Relaxed point defects in Y2Mo3O12 (Pbcn)

Each is one defect in a periodic cell, named by the atoms that it adds and removes. Nearby atoms may have rearranged, and its site needn't be the most stable one. Unless it was free, the lattice is the bulk crystal's, which may come from another functional.

O in place of one Mo atom (Mo11O49Y8, charge +2), loosely relaxed in r2SCAN:
68
Lattice="0 10.0194 0 0 0 10.1281 13.9813 0 0" pbc="T T T"
Y 1.761 2.644 0.143
O 10.72 3.224 0.239
Y 5.48 7.566 0.292
O 13.554 2.97 0.611
O 7.623 8.205 0.633
O 10.543 8.271 0.593
O 9 0.686 0.884
O 12.274 5.544 0.914
Mo 12.088 3.797 1.165
Mo 9.058 8.999 1.27
O 7.852 3.79 1.396
O 13.848 8.676 1.375
O 5.82 5.826 1.671
O 13.967 0.478 1.772
O 4.845 8.796 2.068
O 2.08 3.382 2.235
Mo 6.969 4.804 2.535
O 13.855 8.237 2.644
O 11.879 3.381 2.878
O 13.855 0.475 2.984
O 9.082 8.824 3.02
O 0.919 8.771 3.296
O 8.103 5.85 3.388
O 6.099 3.793 3.683
Mo 4.878 9.015 3.812
Mo 1.874 3.804 3.946
O 4.915 0.711 4.163
O 1.691 5.552 4.19
O 0.411 2.992 4.517
O 6.32 8.244 4.462
O 3.419 8.284 4.537
Y 8.441 7.582 4.783
O 3.242 3.231 4.871
Y 12.224 2.662 4.983
O 10.287 1.707 5.246
O 10.595 6.98 5.189
Y 5.343 2.549 5.382
Y 1.62 7.445 5.423
O 13.398 7 5.65
O 7.444 1.811 5.771
O 11.91 4.544 5.949
O 8.844 9.36 6.085
Mo 11.866 6.303 6.164
Mo 8.964 1.083 6.265
O 12.998 1.253 6.54
O 7.861 6.269 6.463
O 1.024 9.236 6.669
O 5.833 4.24 6.755
O 4.682 1.438 7.245
O 2.333 6.553 7.27
Mo 13.957 0.251 7.64
Mo 6.985 5.26 7.607
O 9.285 1.467 7.949
O 11.594 6.623 7.883
O 8.151 4.266 8.471
O 12.897 9.267 8.634
O 0.946 1.252 8.724
O 6.103 6.276 8.739
Mo 5.006 1.067 8.931
Mo 2.072 6.252 8.993
O 5.132 9.347 9.117
O 2.098 4.497 9.257
O 6.524 1.812 9.413
O 0.494 6.872 9.459
Y 8.614 2.553 9.825
Y 12.302 7.418 9.772
O 3.683 1.674 9.958
O 3.31 7.012 9.955

O in place of one Mo atom (Mo11O49Y8, charge +4), loosely relaxed in r2SCAN:
68
Lattice="0 10.0194 0 0 0 10.1281 13.9813 0 0" pbc="T T T"
Y 1.961 2.627 0.058
O 10.736 3.373 0.218
Y 5.525 7.536 0.26
O 10.553 8.07 0.65
O 7.651 8.249 0.605
O 13.567 2.687 0.718
O 9.228 0.627 0.832
O 12.495 5.485 0.893
Mo 12.106 3.812 1.166
Mo 9.117 8.947 1.27
O 7.891 3.712 1.361
O 5.886 5.769 1.601
O 0.093 1.493 1.902
O 12.771 8.816 1.867
O 4.888 8.698 2.068
O 2.039 3.33 2.224
Mo 7.033 4.768 2.49
O 11.886 3.407 2.852
O 13.519 1.457 2.979
O 0.346 7.792 3.02
O 13.404 8.672 2.971
O 9.077 8.812 3.022
O 8.163 5.833 3.324
O 6.149 3.793 3.656
Mo 4.894 8.941 3.811
Mo 1.924 3.801 3.945
O 5.073 0.638 4.13
O 1.772 5.532 4.191
O 0.419 3.01 4.532
O 6.267 8.078 4.493
O 3.346 8.357 4.488
O 3.283 3.197 4.838
Y 8.446 7.558 4.781
O 10.329 1.599 5.135
Y 12.202 2.657 5.07
Y 5.405 2.504 5.32
O 10.614 7.033 5.262
Y 1.606 7.46 5.43
O 7.524 1.908 5.73
O 13.425 6.88 5.689
O 11.811 4.522 5.98
O 8.757 9.372 6.073
Mo 8.998 1.085 6.204
Mo 11.86 6.282 6.216
O 7.886 6.162 6.407
O 0.919 9.277 6.607
O 13.008 1.399 6.685
O 5.818 4.186 6.757
O 4.793 1.382 7.18
O 2.324 6.589 7.276
Mo 7.011 5.187 7.577
Mo 13.966 0.297 7.681
O 9.387 1.507 7.869
O 11.65 6.611 7.944
O 8.156 4.173 8.458
O 6.187 6.237 8.716
O 12.879 9.351 8.681
O 1.048 1.215 8.765
Mo 5.111 1.006 8.863
Mo 2.07 6.261 8.993
O 5.071 9.29 9.083
O 1.876 4.501 9.212
O 6.694 1.598 9.318
O 0.596 7.054 9.535
Y 8.675 2.459 9.797
Y 12.396 7.472 9.779
O 3.888 1.787 9.905
O 3.414 6.823 9.936

O in place of one Mo atom (Mo11O49Y8, charge -2), loosely relaxed in r2SCAN:
68
Lattice="0 10.0194 0 0 0 10.1281 13.9813 0 0" pbc="T T T"
O 10.28 8.13 0.168
O 13.299 2.917 0.259
O 10.534 3.331 0.291
Y 1.59 2.523 0.43
Y 5.303 7.527 0.359
O 7.459 8.259 0.673
O 9.034 0.635 0.802
O 12.217 5.579 0.809
Mo 12.042 3.838 1.058
Mo 9.022 8.921 1.119
O 7.815 3.737 1.405
O 12.995 8.696 1.433
O 1.198 0.525 1.582
O 5.863 5.832 1.71
O 1.57 3.654 2.051
O 4.712 8.7 2.186
Mo 0.05 9.633 2.527
Mo 6.997 4.784 2.565
O 11.958 3.483 2.789
O 9.3 8.628 2.838
O 8.167 5.807 3.417
O 13.041 0.732 3.469
O 0.901 8.527 3.607
O 6.113 3.798 3.7
Mo 4.948 8.935 3.924
O 1.693 4.064 4.065
O 1.684 5.424 4.131
O 4.909 0.625 4.287
O 6.524 8.272 4.369
O 0.554 3.583 4.634
Y 12.592 2.549 4.744
Y 8.642 7.591 4.74
O 3.687 8.076 4.813
O 10.46 1.873 5.218
O 3.253 3.416 5.331
O 10.678 6.828 5.26
Y 1.651 7.274 5.322
Y 5.046 2.67 5.406
O 7.599 1.957 5.621
O 13.484 6.775 5.852
O 8.987 9.487 5.867
O 11.96 4.349 5.967
Mo 9.087 1.226 6.137
Mo 11.929 6.082 6.261
O 13.281 1.304 6.469
O 7.885 6.397 6.471
O 1.162 9.105 6.611
O 5.913 4.321 6.795
O 4.761 1.399 7.311
O 2.354 6.415 7.259
Mo 0.111 0.155 7.547
Mo 7.028 5.367 7.626
O 9.296 1.557 7.873
O 11.61 6.386 7.969
O 12.868 9.2 8.394
O 8.175 4.362 8.517
O 1.052 1.027 8.723
O 6.134 6.382 8.762
Mo 2.023 6.054 8.948
Mo 4.966 1.083 9.016
O 1.923 4.323 9.149
O 4.967 9.351 9.275
O 0.483 6.807 9.371
O 6.525 1.76 9.515
Y 8.593 2.538 9.773
Y 12.38 7.497 9.781
O 3.7 1.828 9.972
O 3.305 6.746 9.958

O in place of one Mo atom (Mo11O49Y8, charge -4), loosely relaxed in r2SCAN:
68
Lattice="0 10.0194 0 0 0 10.1281 13.9813 0 0" pbc="T T T"
Y 5.332 7.515 0.302
O 10.368 8.193 0.3
Y 1.65 2.678 0.491
O 10.526 3.164 0.596
O 7.527 8.047 0.646
O 8.834 0.565 0.749
O 13.561 3.224 0.77
O 12.024 5.381 0.832
Mo 9.007 8.877 1.149
O 7.737 3.803 1.268
Mo 12.005 3.665 1.581
O 13.295 8.232 1.595
O 5.778 5.825 1.748
O 2.051 4.468 1.788
O 4.811 8.667 2.142
O 2.109 2.085 2.475
Mo 7.019 4.82 2.502
O 12.033 2.026 2.564
O 9.188 8.698 2.904
O 13.388 8.873 2.88
O 11.872 4.397 3.262
O 8.235 5.856 3.255
Mo 2.011 3.727 3.466
O 0.427 8.236 3.643
O 6.321 3.788 3.733
Mo 4.981 8.872 3.895
O 1.993 5.44 4.224
O 5.167 0.567 4.262
O 0.467 3.238 4.253
O 6.452 8.037 4.42
O 3.506 3.25 4.462
Y 12.377 2.648 4.556
Y 8.681 7.515 4.736
O 3.588 8.217 4.721
O 10.278 1.758 5.198
Y 1.456 7.307 5.161
Y 5.258 2.547 5.318
O 10.619 6.814 5.428
O 7.488 1.924 5.744
O 8.819 9.399 5.94
O 13.474 6.528 6.024
Mo 8.992 1.134 6.193
O 11.767 4.233 6.186
O 13.114 1.195 6.434
Mo 11.861 5.974 6.417
O 7.804 6.237 6.378
O 1.116 9.152 6.723
O 5.81 4.209 6.796
O 2.387 6.409 7.133
O 4.706 1.419 7.214
Mo 0.005 0.184 7.615
Mo 7.003 5.232 7.581
O 9.326 1.462 7.9
O 11.559 6.355 8.099
O 8.21 4.24 8.383
O 12.879 9.15 8.51
O 0.888 1.193 8.788
Mo 2.117 6.008 8.813
O 6.19 6.255 8.763
Mo 5.025 1.126 8.929
O 2.229 4.263 9.004
O 5.16 9.395 9.225
O 0.52 6.57 9.261
O 6.546 1.895 9.366
Y 8.761 2.54 9.811
O 3.372 6.831 9.79
O 3.744 1.793 9.902
Y 12.506 7.282 10.074

O in place of one Mo atom (Mo11O49Y8, charge +1, atomic moments summing to 2.5 μB), loosely relaxed in r2SCAN:
68
Lattice="0 10.0194 0 0 0 10.1281 13.9813 0 0" pbc="T T T"
Y 1.769 2.665 0.124
O 10.762 3.235 0.258
Y 5.445 7.572 0.289
O 10.506 8.276 0.43
O 13.601 3.049 0.631
O 7.606 8.208 0.64
O 9.001 0.689 0.863
O 12.279 5.59 0.9
Mo 12.125 3.853 1.175
Mo 9.078 8.987 1.209
O 7.875 3.805 1.386
O 13.76 8.571 1.366
O 5.838 5.834 1.675
O 4.86 8.757 2.102
O 2.174 3.398 2.199
O 12.201 0.496 2.258
Mo 6.999 4.818 2.531
O 13.931 7.921 2.546
O 11.897 3.511 2.898
O 9.212 8.769 2.953
O 8.148 5.855 3.375
O 0.739 8.626 3.378
O 12.318 0.439 3.478
O 6.147 3.802 3.69
Mo 4.991 9.005 3.842
Mo 1.944 3.82 3.905
O 1.803 5.567 4.115
O 5.044 0.711 4.171
O 6.475 8.259 4.422
O 0.462 3.045 4.466
O 3.594 8.274 4.65
Y 8.594 7.575 4.762
Y 12.294 2.662 4.949
O 3.292 3.225 4.856
O 10.293 1.818 5.271
O 10.679 6.873 5.276
Y 1.619 7.514 5.261
Y 5.373 2.562 5.391
O 7.462 1.805 5.809
O 13.495 6.875 5.786
O 8.962 9.391 6.023
O 11.991 4.449 6.101
Mo 9.008 1.111 6.271
Mo 11.948 6.218 6.29
O 13.083 1.268 6.493
O 7.869 6.328 6.453
O 1.129 9.263 6.626
O 5.864 4.278 6.748
O 2.401 6.493 7.094
O 4.701 1.48 7.265
Mo 0.068 0.269 7.588
Mo 7.025 5.293 7.597
O 9.316 1.453 7.967
O 11.659 6.605 7.979
O 8.202 4.284 8.435
O 12.98 9.291 8.567
O 1.021 1.284 8.678
Mo 2.121 6.193 8.805
O 6.157 6.289 8.756
Mo 5.042 1.122 8.952
O 2.152 4.437 9.12
O 0.529 6.784 9.219
O 5.192 9.404 9.155
O 6.555 1.887 9.414
Y 8.671 2.577 9.822
O 3.336 6.986 9.791
Y 12.462 7.516 9.863
O 3.73 1.732 9.986

O in place of one Mo atom (Mo11O49Y8, charge +3, atomic moments summing to 0.9 μB), loosely relaxed in r2SCAN:
68
Lattice="0 10.0194 0 0 0 10.1281 13.9813 0 0" pbc="T T T"
Y 1.974 2.644 0.109
O 10.722 3.399 0.218
Y 5.526 7.521 0.276
O 10.546 8.114 0.625
O 7.642 8.267 0.615
O 13.55 2.756 0.674
O 9.197 0.657 0.853
O 12.476 5.523 0.906
Mo 12.089 3.842 1.163
Mo 9.105 8.976 1.273
O 7.898 3.705 1.373
O 5.887 5.775 1.624
O 13.88 1.361 1.783
O 12.78 8.686 1.892
O 4.861 8.746 2.046
O 2.045 3.361 2.222
Mo 7.046 4.772 2.495
O 11.875 3.407 2.846
O 13.316 1.32 2.852
O 0.372 7.647 3.02
O 13.426 8.531 2.993
O 9.094 8.82 3.021
O 8.193 5.841 3.31
O 6.174 3.802 3.676
Mo 4.896 8.986 3.786
Mo 1.919 3.789 3.952
O 5.097 0.674 4.106
O 1.814 5.531 4.224
O 0.421 3.033 4.529
O 6.271 8.109 4.45
O 3.342 8.415 4.482
O 3.277 3.152 4.836
Y 8.431 7.545 4.775
Y 12.251 2.667 5.073
O 10.377 1.607 5.183
O 10.635 7.035 5.233
Y 5.425 2.529 5.335
Y 1.65 7.445 5.425
O 13.438 6.957 5.7
O 7.542 1.874 5.758
O 11.881 4.553 5.965
O 8.801 9.353 6.066
Mo 9.024 1.066 6.23
Mo 11.881 6.312 6.204
O 7.885 6.187 6.413
O 0.961 9.268 6.643
O 13.065 1.403 6.687
O 5.81 4.203 6.765
O 4.786 1.363 7.175
O 2.339 6.595 7.293
Mo 7 5.209 7.581
Mo 0.019 0.297 7.699
O 9.4 1.458 7.902
O 11.64 6.623 7.931
O 8.15 4.193 8.446
O 6.162 6.258 8.714
O 12.887 9.36 8.685
O 1.063 1.206 8.808
Mo 5.102 0.993 8.856
Mo 2.064 6.265 9.006
O 5.058 9.278 9.085
O 1.88 4.505 9.223
O 6.687 1.588 9.309
O 0.572 7.045 9.528
Y 8.644 2.491 9.78
Y 12.374 7.483 9.767
O 3.881 1.785 9.902
O 3.383 6.842 9.972

O in place of one Mo atom (Mo11O49Y8, charge -1, atomic moments summing to 0.8 μB), loosely relaxed in r2SCAN:
68
Lattice="0 10.0194 0 0 0 10.1281 13.9813 0 0" pbc="T T T"
O 10.599 3.344 0.174
O 10.299 8.176 0.172
Y 5.317 7.519 0.32
Y 1.579 2.518 0.467
O 13.37 3.016 0.586
O 7.459 8.254 0.623
O 9.019 0.642 0.862
O 12.15 5.643 0.887
Mo 11.957 3.902 1.148
Mo 9.011 8.917 1.12
O 7.828 3.694 1.437
O 13.103 8.777 1.38
O 5.86 5.786 1.648
O 1.272 0.646 1.691
O 1.757 3.817 2.235
O 4.742 8.609 2.205
Mo 0.068 9.709 2.545
Mo 6.945 4.731 2.553
O 11.639 3.516 2.835
O 9.26 8.578 2.832
O 12.988 0.788 3.425
O 8.085 5.736 3.453
O 5.997 3.737 3.654
O 1.608 4.162 3.657
O 0.867 8.618 3.67
O 1.807 5.596 3.758
Mo 4.973 8.874 3.935
O 0.271 3.862 4.091
O 5.027 0.578 4.265
O 6.515 8.17 4.422
Y 12.556 2.585 4.723
Y 8.653 7.527 4.738
O 3.667 8.098 4.832
O 10.694 6.778 5.231
O 10.474 1.834 5.3
Y 1.638 7.24 5.278
Y 5.279 2.528 5.417
O 3.213 3 5.515
O 7.588 1.857 5.649
O 13.497 6.764 5.829
O 9.037 9.418 5.881
O 11.996 4.333 6.033
Mo 9.1 1.146 6.178
Mo 11.943 6.076 6.263
O 13.375 1.306 6.399
O 7.958 6.366 6.513
O 5.965 4.298 6.705
O 1.221 9.107 6.722
O 2.298 6.265 7.192
O 4.766 1.469 7.367
Mo 0.154 0.207 7.567
Mo 7.045 5.332 7.613
O 9.267 1.457 7.916
O 11.62 6.432 7.961
O 12.892 9.259 8.387
O 8.153 4.308 8.526
O 6.116 6.345 8.72
O 1.015 1.158 8.786
Mo 2.006 6.033 8.915
Mo 4.949 1.139 9.081
O 1.902 4.317 9.276
O 0.479 6.803 9.334
O 4.925 9.411 9.329
O 6.512 1.782 9.579
Y 8.618 2.517 9.803
Y 12.386 7.534 9.78
O 3.307 6.769 9.855
O 3.683 1.904 10.038

O in place of one Mo atom (Mo11O49Y8, charge -3, atomic moments summing to 0.9 μB), loosely relaxed in r2SCAN:
68
Lattice="0 10.0194 0 0 0 10.1281 13.9813 0 0" pbc="T T T"
Y 5.316 7.538 0.335
O 10.374 8.207 0.335
Y 1.628 2.637 0.509
O 10.508 3.218 0.624
O 13.534 3.242 0.724
O 7.515 8.077 0.689
O 8.841 0.587 0.764
O 12.022 5.445 0.838
Mo 8.998 8.905 1.171
O 7.673 3.818 1.281
O 13.492 8.415 1.483
Mo 12.011 3.674 1.579
O 2.04 4.417 1.827
O 5.726 5.852 1.797
O 4.774 8.729 2.152
O 1.996 2.027 2.524
O 12.046 2.034 2.541
Mo 6.979 4.842 2.526
O 13.622 7.84 2.72
O 9.19 8.748 2.923
O 11.946 4.422 3.245
O 8.208 5.882 3.253
O 0.729 8.302 3.365
Mo 1.994 3.663 3.49
O 6.307 3.813 3.775
Mo 4.962 8.908 3.9
O 1.98 5.424 4.244
O 5.144 0.592 4.284
O 0.469 3.218 4.336
O 6.435 8.071 4.401
O 3.493 3.215 4.454
Y 12.373 2.649 4.561
Y 8.635 7.548 4.734
O 3.577 8.232 4.74
O 10.281 1.797 5.234
O 10.62 6.801 5.291
Y 1.593 7.208 5.265
Y 5.27 2.568 5.361
O 7.476 1.9 5.778
O 13.472 6.617 5.816
O 8.87 9.408 5.96
O 11.821 4.275 6.127
Mo 8.999 1.145 6.225
Mo 11.883 6.018 6.273
O 13.094 1.181 6.425
O 7.812 6.306 6.42
O 1.09 9.139 6.674
O 5.807 4.273 6.791
O 4.685 1.452 7.247
O 2.403 6.397 7.214
Mo 0.002 0.179 7.597
Mo 6.992 5.286 7.602
O 9.317 1.486 7.932
O 11.595 6.421 7.959
O 8.184 4.28 8.41
O 12.89 9.149 8.523
O 0.892 1.186 8.762
O 6.166 6.297 8.787
Mo 2.093 6.002 8.9
Mo 4.998 1.128 8.959
O 2.182 4.261 9.07
O 5.111 9.393 9.231
O 0.486 6.575 9.309
O 6.527 1.877 9.402
Y 8.725 2.573 9.835
O 3.716 1.793 9.941
O 3.327 6.816 9.894
Y 12.395 7.227 9.933

Y in place of one O atom (Mo12O47Y9, charge +1, atomic moments summing to 1.8 μB), loosely relaxed in r2SCAN:
68
Lattice="0 10.0194 0 0 0 10.1281 13.9813 0 0" pbc="T T T"
Y 1.641 2.391 0.203
O 10.249 8.276 0.184
Y 5.256 7.681 0.338
O 10.68 3.086 0.365
O 13.547 3.181 0.434
O 7.406 8.268 0.652
O 8.827 0.722 0.751
O 11.964 5.548 0.967
Mo 8.936 9.015 1.104
Mo 12.072 3.807 1.176
O 1.008 0.507 1.285
O 7.804 3.932 1.265
O 5.731 5.912 1.626
O 12.95 8.533 1.594
O 2.191 3.112 2.283
O 4.692 8.835 2.295
Mo 6.917 4.9 2.435
Mo 0.059 9.603 2.462
O 9.183 8.749 2.833
O 12.088 3.435 2.897
O 7.997 5.942 3.353
O 13.087 0.683 3.461
O 6.055 3.811 3.541
O 1.125 8.647 3.504
Mo 2.024 3.671 3.962
Mo 4.855 9.052 4.037
O 1.984 5.364 4.509
O 6.493 8.618 4.469
O 4.435 0.717 4.611
Y 8.611 7.656 4.726
Y 12.623 2.417 4.84
O 3.731 8.019 4.896
O 0.966 2.464 5.048
O 10.382 1.95 5.161
Y 5.472 2.702 5.295
O 10.542 6.688 5.305
Y 1.579 7.384 5.345
O 7.483 1.865 5.565
O 13.376 7.017 5.632
O 12.261 4.399 5.876
O 9.081 9.517 5.9
Mo 9.076 1.248 6.099
Y 2.432 1.25 6.15
Mo 11.967 6.115 6.184
O 7.7 6.489 6.426
O 1.253 9.441 6.389
O 12.776 1.129 6.688
O 5.818 4.334 6.73
O 4.412 1.671 7.203
O 2.017 6.524 7.384
Mo 13.932 0.179 7.606
Mo 6.918 5.435 7.596
O 9.288 1.652 7.8
O 11.77 6.413 7.912
O 1.376 1.368 8.167
O 8.128 4.467 8.432
O 6.017 6.412 8.75
O 13.289 9.052 8.776
Mo 4.973 1.267 8.899
Mo 1.96 6.077 9.089
O 6.543 1.967 9.174
O 5.046 9.553 9.15
O 2.139 4.327 9.278
Y 8.661 2.654 9.728
O 0.404 6.541 9.739
Y 12.29 7.401 9.906
O 3.237 6.938 9.967
O 3.852 1.919 10.054

Y in place of one O atom (Mo12O47Y9, charge +3), loosely relaxed in r2SCAN:
68
Lattice="0 10.0194 0 0 0 10.1281 13.9813 0 0" pbc="T T T"
Y 1.537 2.605 0.234
O 10.542 3.27 0.237
Y 5.428 7.542 0.241
O 10.408 8.457 0.286
O 13.395 3.202 0.588
O 7.529 8.205 0.615
O 8.767 0.733 0.895
O 11.98 5.679 0.913
Mo 11.895 3.935 1.146
Mo 8.987 9.026 1.17
O 7.676 3.717 1.284
O 1.198 0.774 1.549
O 5.791 5.836 1.631
O 13.358 8.618 1.715
O 1.993 3.527 2.246
O 4.728 8.512 2.238
Mo 6.92 4.78 2.455
Mo 0.187 9.872 2.63
O 11.722 3.612 2.88
O 9.197 8.69 2.889
O 12.994 0.942 3.339
O 8.118 5.773 3.276
O 6.014 3.803 3.638
Mo 2.034 3.818 3.948
Mo 5.003 8.883 3.905
O 1.272 9.297 4.001
O 4.784 0.632 4.171
O 1.722 5.482 4.409
O 6.544 8.289 4.415
Y 12.216 2.559 4.741
Y 8.7 7.445 4.69
O 3.063 2.675 4.933
O 3.642 8.363 4.985
O 10.257 1.824 5.279
Y 5.457 2.605 5.332
Y 2.797 0.514 5.414
Y 1.55 7.399 5.441
O 10.626 6.658 5.45
O 7.382 1.661 5.708
O 13.423 7.098 5.799
O 9.006 9.318 5.921
O 12.345 4.409 5.979
Mo 8.966 1.026 6.202
O 13.156 1.19 6.318
Mo 12.038 6.12 6.341
O 7.691 6.214 6.273
O 5.696 4.187 6.785
O 1.383 9.421 6.753
O 4.33 1.172 6.957
O 2.259 6.531 7.295
Mo 6.91 5.268 7.522
Mo 13.958 0.26 7.569
O 9.198 1.355 7.907
O 11.836 6.392 8.061
O 8.104 4.287 8.352
O 12.884 9.209 8.417
Mo 4.825 1.103 8.736
O 0.715 1.39 8.665
O 6.106 6.346 8.653
O 6.361 1.884 8.981
Mo 2.018 6.22 9.028
O 4.964 9.46 9.238
O 1.929 4.48 9.29
O 0.522 6.971 9.542
O 3.593 1.869 9.712
Y 8.533 2.536 9.725
O 3.337 6.901 9.957
Y 12.376 7.56 9.971

Y in place of one O atom (Mo12O47Y9, charge +5), loosely relaxed in r2SCAN:
68
Lattice="0 10.0194 0 0 0 10.1281 13.9813 0 0" pbc="T T T"
Y 5.367 7.675 0.127
Y 1.425 2.658 0.224
O 10.358 8.465 0.291
O 10.43 3.335 0.376
O 7.484 8.184 0.579
O 13.322 3.222 0.715
O 11.95 5.723 0.939
O 8.69 0.702 1.01
Mo 11.822 3.994 1.242
Mo 8.934 8.981 1.191
O 5.739 5.798 1.425
O 7.393 3.526 1.562
O 13.367 8.765 1.611
O 1.231 0.952 1.691
O 2.543 3.707 2.089
O 4.827 8.501 2.262
Mo 6.581 4.741 2.484
Mo 0.171 9.943 2.631
O 9.12 8.544 2.897
O 11.649 3.692 2.981
O 12.979 0.985 3.387
O 7.71 5.637 3.435
O 5.159 3.984 3.621
Mo 3.235 4.082 3.607
Mo 5.045 8.954 3.917
O 1.234 9.275 3.981
O 4.76 0.716 4.162
O 2.563 5.573 4.184
O 6.551 8.361 4.509
O 2.906 2.768 4.75
Y 12.041 2.485 4.79
Y 8.699 7.399 4.756
O 3.645 8.458 4.962
Y 2.688 0.524 5.333
O 10.21 1.602 5.445
O 10.672 6.627 5.365
Y 1.613 7.337 5.393
Y 5.519 2.465 5.525
O 13.527 6.835 5.643
O 7.374 1.526 5.8
O 12.223 4.298 6.031
O 8.939 9.147 6.14
O 13.299 1.258 6.278
Mo 12.056 6.045 6.279
Mo 8.924 0.855 6.392
O 7.835 6.103 6.361
O 5.716 4.212 6.721
O 1.402 9.373 6.714
O 4.188 1.307 6.918
O 2.28 6.515 7.261
Mo 0.024 0.263 7.54
Mo 6.89 5.277 7.577
O 11.886 6.433 7.978
O 9.11 1.262 8.083
O 12.855 9.251 8.327
O 6.021 6.446 8.549
O 7.938 4.295 8.584
Mo 4.701 1.206 8.725
O 0.776 1.342 8.688
O 6.267 1.916 8.966
Mo 1.989 6.258 9.002
O 4.796 9.551 9.191
O 1.83 4.532 9.304
O 0.509 7.054 9.481
O 3.537 2.001 9.741
Y 8.48 2.504 9.858
Y 12.343 7.593 9.919
O 3.309 6.903 9.965

Y in place of one O atom (Mo12O47Y9, charge -1), relaxed in r2SCAN:
68
Lattice="0 10.0194 0 0 0 10.1281 13.9813 0 0" pbc="T T T"
O 10.685 3.205 0.149
O 10.248 8.259 0.139
Y 5.343 7.531 0.316
Y 1.721 2.581 0.402
O 13.529 3.223 0.646
O 7.442 8.285 0.681
O 12.015 5.664 0.841
O 8.957 0.699 0.881
Mo 11.985 3.923 1.112
Mo 8.992 8.975 1.145
O 7.829 3.697 1.379
O 1.329 0.621 1.47
O 12.953 8.657 1.54
O 5.864 5.797 1.629
O 4.657 8.61 2.166
O 2.405 3.472 2.279
Mo 0.147 9.716 2.375
Mo 6.968 4.743 2.52
O 11.73 3.596 2.83
O 9.292 8.619 2.848
O 8.116 5.763 3.404
O 13.372 0.99 3.53
O 6.025 3.769 3.641
O 1.132 8.927 3.789
Mo 4.979 8.938 3.865
Mo 2.195 3.815 4.007
O 5.017 0.659 4.103
O 6.539 8.247 4.294
Y 12.316 2.542 4.72
O 1.771 5.418 4.667
Y 8.618 7.519 4.714
O 3.724 8.236 4.889
Y 1.22 0.905 4.998
O 2.837 2.315 5.149
O 10.26 1.882 5.214
Y 5.029 2.591 5.286
O 10.647 6.814 5.307
Y 1.671 7.477 5.437
O 7.369 1.893 5.665
O 13.465 7.047 5.822
O 8.854 9.455 5.848
O 12.226 4.457 5.864
Mo 8.896 1.18 6.134
Mo 12.002 6.172 6.243
O 13.412 1.458 6.326
O 7.744 6.3 6.395
O 5.686 4.281 6.689
O 1.276 9.38 6.663
O 4.733 1.389 7.201
O 2.353 6.558 7.387
Mo 6.862 5.282 7.534
Mo 0.032 0.318 7.721
O 9.169 1.477 7.854
O 11.697 6.374 7.966
O 8.013 4.266 8.405
O 12.771 9.232 8.365
O 6.013 6.311 8.686
O 0.917 1.339 8.825
Mo 4.986 1.08 8.912
Mo 2.009 6.183 9.065
O 4.99 9.357 9.204
O 1.964 4.435 9.298
O 6.541 1.756 9.395
O 0.453 6.89 9.497
Y 8.604 2.548 9.762
Y 12.318 7.568 9.812
O 3.723 1.858 9.865
O 3.261 6.87 10.097

Y in place of one O atom (Mo12O47Y9, charge +2, atomic moments summing to 0.9 μB), loosely relaxed in r2SCAN:
68
Lattice="0 10.0194 0 0 0 10.1281 13.9813 0 0" pbc="T T T"
Y 1.547 2.572 0.251
O 10.55 3.231 0.251
Y 5.398 7.547 0.255
O 10.391 8.44 0.264
O 13.406 3.23 0.562
O 7.522 8.185 0.619
O 8.755 0.715 0.893
O 11.934 5.674 0.892
Mo 11.899 3.931 1.137
Mo 8.978 9.009 1.164
O 7.698 3.721 1.299
O 1.109 0.718 1.483
O 5.794 5.829 1.639
O 13.273 8.578 1.741
O 4.699 8.588 2.139
O 1.994 3.485 2.254
Mo 6.938 4.789 2.467
Mo 0.107 9.863 2.616
O 11.752 3.624 2.874
O 9.209 8.684 2.88
O 12.918 0.961 3.294
O 8.141 5.791 3.27
O 6.049 3.811 3.654
Mo 5.056 8.842 3.839
Mo 2.011 3.809 3.958
O 1.173 9.318 3.984
O 4.747 0.654 4.282
O 1.636 5.459 4.421
O 6.576 8.263 4.49
Y 12.273 2.587 4.741
Y 8.668 7.47 4.708
O 3.056 2.735 4.968
O 3.547 8.451 4.986
O 10.303 1.889 5.297
Y 5.46 2.537 5.299
Y 2.845 0.492 5.381
O 10.641 6.684 5.432
Y 1.618 7.424 5.41
O 7.44 1.686 5.713
O 13.432 7.178 5.774
O 12.41 4.464 5.93
O 9.082 9.356 5.914
Mo 9.021 1.061 6.209
O 13.131 1.175 6.313
O 7.726 6.191 6.295
Mo 12.072 6.171 6.304
O 5.713 4.166 6.772
O 1.372 9.417 6.757
O 4.329 1.226 7.011
O 2.223 6.538 7.312
Mo 6.905 5.251 7.526
Mo 13.97 0.267 7.561
O 9.235 1.372 7.921
O 11.863 6.414 8.031
O 8.094 4.274 8.38
O 12.913 9.228 8.46
O 0.741 1.418 8.626
O 6.09 6.333 8.646
Mo 4.831 1.095 8.766
Mo 2.004 6.171 9.031
O 6.372 1.864 9.053
O 4.968 9.427 9.186
O 1.953 4.423 9.252
O 0.5 6.883 9.586
Y 8.524 2.53 9.736
O 3.594 1.821 9.774
O 3.319 6.844 9.969
Y 12.371 7.557 9.958
